Relaxed structures from a DFT study of the aqueous equilibrium [PbCl2(H2O)] + Cl⁻ ⇌ [PbCl3(H2O)]⁻

They can include metastable forms and fragments. Learned potentials proposed many of the starting structures.

A dissolved species (3 Cl and 1 Pb atoms, charge -1, singlet), relaxed in B3LYP-D4 in a continuum of water:
4
pbc="F F F"
Pb -0.351 -0.73 0.699
Cl -0.313 1.905 1.277
Cl 2.172 -0.782 -0.261
Cl -1.508 -0.393 -1.715

A dissolved species (3 Cl, 2 H, 1 O and 1 Pb atoms, charge -1, singlet), relaxed in B3LYP-D4 in a continuum of water:
7
pbc="F F F"
Pb 0.22 -0.995 -0.988
Cl -2.242 -1.35 0.697
Cl -0.817 0.926 -2.55
Cl 2.824 -0.016 -1.057
O 0.044 0.671 0.958
H 0.738 0.512 1.62
H -0.768 0.252 1.321

A dissolved species (3 Cl, 2 H, 1 O and 1 Pb atoms, charge -1, singlet), relaxed in B3LYP-D4 in a continuum of water:
7
pbc="F F F"
Pb -1.085 -0.167 -0.909
Cl -0.96 2.503 0.4
Cl -2.119 -1.42 1.229
Cl 0.406 -2.342 -1.818
O 1.049 0.162 0.486
H 1.841 0.161 -0.077
H 0.869 1.104 0.69

A dissolved species (3 Cl, 2 H, 1 O and 1 Pb atoms, charge -1, singlet), relaxed in B3LYP-D4 in a continuum of water:
7
pbc="F F F"
Pb -1.379 -0.385 -0.057
Cl -0.986 -0.16 -2.807
Cl -1.69 2.242 0.416
Cl -0.016 -1.024 2.509
O 1.152 0.099 -0.113
H 1.319 -0.266 0.782
H 1.6 -0.505 -0.729

A dissolved species with 12 outer waters (3 Cl, 24 H, 12 O and 1 Pb atoms, charge -1, singlet), relaxed in B3LYP-D4 in a continuum of water:
40
pbc="F F F"
Pb -1.782 -3.372 2.304
Cl 0.357 -3.29 3.936
Cl -0.27 -3.285 0.033
Cl -2.196 -0.638 2.426
O -2.383 1.037 -0.357
H -1.646 1.688 -0.277
H -2.404 0.581 0.507
O 3.795 -0.669 -4.844
H 3.005 -0.132 -4.583
H 3.93 -1.28 -4.105
O 1.613 0.864 -4.179
H 0.804 0.358 -4.427
H 1.556 0.904 -3.197
O -1.125 -0.83 -1.888
H -1.668 -0.194 -1.353
H -0.992 -1.614 -1.319
O 2.28 -0.861 2.999
H 2.297 -0.936 2.012
H 1.77 -1.644 3.286
O 2.249 -1.223 0.286
H 1.924 -0.482 -0.281
H 1.54 -1.893 0.226
O 0.362 0.973 3.636
H 1.099 0.351 3.404
H -0.44 0.511 3.324
O 0.647 3.292 2.277
H 0.098 3.946 2.734
H 0.534 2.45 2.796
O 1.178 0.663 -1.428
H 0.785 1.457 -0.995
H 0.393 0.097 -1.623
O -0.687 -0.671 -4.597
H -0.933 -0.756 -3.645
H -1.434 -0.213 -5.011
O -4.605 -1.57 4.448
H -3.929 -1.218 3.838
H -5.382 -1.711 3.887
O -0.19 2.744 -0.228
H 0.102 2.988 0.692
H -0.25 3.579 -0.716

A dissolved species with 12 outer waters (3 Cl, 26 H, 13 O and 1 Pb atoms, charge -1, singlet), relaxed in B3LYP-D4 in a continuum of water:
43
pbc="F F F"
Pb -0.618 -0.076 -2.09
Cl -0.306 2.524 -1.081
Cl 1.1 0.297 -4.225
Cl -2.844 0.748 -3.578
O 1.502 -0.989 -0.489
H 2.242 -1.083 -1.136
H 1.719 -0.177 0.034
O -2.623 -2.608 -0.832
H -2.438 -2.75 -1.773
H -3.11 -1.744 -0.795
O 2.389 2.94 -2.88
H 1.623 3.065 -2.288
H 2.105 2.186 -3.437
O 4.067 1.571 -1.108
H 3.48 1.495 -0.327
H 3.544 2.12 -1.737
O 2.007 1.356 0.834
H 1.295 1.861 0.393
H 1.71 1.234 1.772
O 3.526 -0.84 -2.364
H 3.815 0.007 -1.941
H 2.911 -0.552 -3.066
O -1.058 -0.639 2.556
H -0.819 -1.376 1.927
H -1.61 -1.042 3.242
O 0.373 -5.023 1.553
H 0.484 -5.553 0.75
H 0.103 -4.13 1.227
O 1.057 0.904 3.349
H 1.666 0.383 3.893
H 0.31 0.292 3.136
O -2.383 1.244 1.082
H -1.889 0.568 1.612
H -1.709 1.686 0.53
O -3.937 -0.213 -0.691
H -3.404 0.335 -0.065
H -3.757 0.171 -1.574
O -3.48 3.077 2.845
H -2.75 3.385 3.402
H -3.064 2.432 2.225
O -0.391 -2.508 0.742
H -1.165 -2.538 0.125
H 0.328 -2.04 0.253
